Relaxed point defects in AgSb4Se7 (P-3m1)

Each is one defect in a periodic cell, named by the atoms that it adds and removes. Nearby atoms may have rearranged, and its site needn't be the most stable one. Unless it was free, the lattice is the bulk crystal's, which may come from another functional.

One Ag vacancy (Ag6Sb28Se49), relaxed in r2SCAN+rVV10:
83
Lattice="-8.0059 -6.9333 0 -2.0015 10.4 0 -12.0089 -6.9333 -22.3162" pbc="T T T"
Se -16.011 -9.239 -20.806
Se -18.013 -5.779 -20.806
Se -14.003 -5.771 -20.766
Se -20.012 -2.316 -20.766
Se -16.011 -2.31 -20.798
Se -12.004 -2.308 -20.806
Se -14.017 1.16 -20.764
Sb -18.013 -8.086 -19.017
Sb -13.999 -8.106 -19.03
Sb -15.949 -4.638 -19.047
Sb -12.031 -4.619 -19.03
Sb -18.06 -1.2 -19.049
Sb -14.026 -1.091 -19.047
Sb -11.997 2.332 -19.031
Se -16.016 -6.952 -17.466
Se -12.007 -6.93 -17.469
Se -14.004 -3.503 -17.461
Se -10.024 -3.451 -17.467
Se -18.048 -3.45 -17.463
Se -15.981 0.026 -17.462
Se -11.988 0.01 -17.467
Se -16.011 -9.248 -14.61
Se -14.012 -5.784 -14.607
Se -10.013 -5.774 -14.608
Se -16.011 -2.31 -14.616
Se -12.011 -2.314 -14.61
Se -14 1.155 -14.608
Se -10.006 1.158 -14.611
Sb -16.013 -4.623 -13.054
Sb -12.008 -4.625 -13.051
Sb -8.005 -4.62 -13.054
Sb -14.01 -1.156 -13.054
Sb -10.007 -1.156 -13.052
Sb -12.013 2.31 -13.05
Sb -14.01 -8.087 -13.045
Se -12.011 -6.935 -11.162
Se -14.012 -3.465 -11.152
Se -10.009 -3.466 -11.158
Se -6.004 -3.467 -11.158
Se -12.008 -0.001 -11.158
Se -8.004 -0.002 -11.164
Se -10.005 3.468 -11.154
Sb -10.004 -5.777 -9.266
Sb -12.01 -2.311 -9.264
Sb -8.006 -2.311 -9.262
Sb -14.012 1.153 -9.262
Sb -10.008 1.158 -9.265
Sb -6.004 1.156 -9.262
Sb -8.007 4.62 -9.271
Se -12.011 -4.624 -7.705
Se -8.016 -4.622 -7.709
Se -10.005 -1.153 -7.706
Se -6.005 -1.156 -7.701
Se -12.003 2.308 -7.708
Se -8.004 2.317 -7.709
Se -6.006 5.781 -7.706
Se -6.035 -3.492 -4.854
Se -8.012 0.036 -4.855
Se -3.968 -0.017 -4.853
Se -6.001 3.485 -4.85
Se -10.029 -3.476 -4.849
Se -11.993 -0.015 -4.849
Se -10.009 3.463 -4.847
Sb -10.019 -5.799 -3.285
Sb -7.99 -2.376 -3.269
Sb -3.956 -2.267 -3.267
Sb -9.985 1.153 -3.287
Sb -6.068 1.171 -3.269
Sb -8.017 4.64 -3.286
Sb -4.004 4.62 -3.299
Se -7.999 -4.627 -1.552
Se -2.004 -1.15 -1.55
Se -8.013 2.304 -1.55
Se -10.013 -1.159 -1.51
Se -6.005 -1.157 -1.518
Se -4.003 2.312 -1.51
Se -6.005 5.773 -1.51
Ag -6.018 -3.49 0.001
Ag -8.021 0.024 0.001
Ag -3.975 0 0
Ag -1.986 3.443 -0.001
Ag -6.033 3.466 0
Ag -3.99 6.957 -0.001
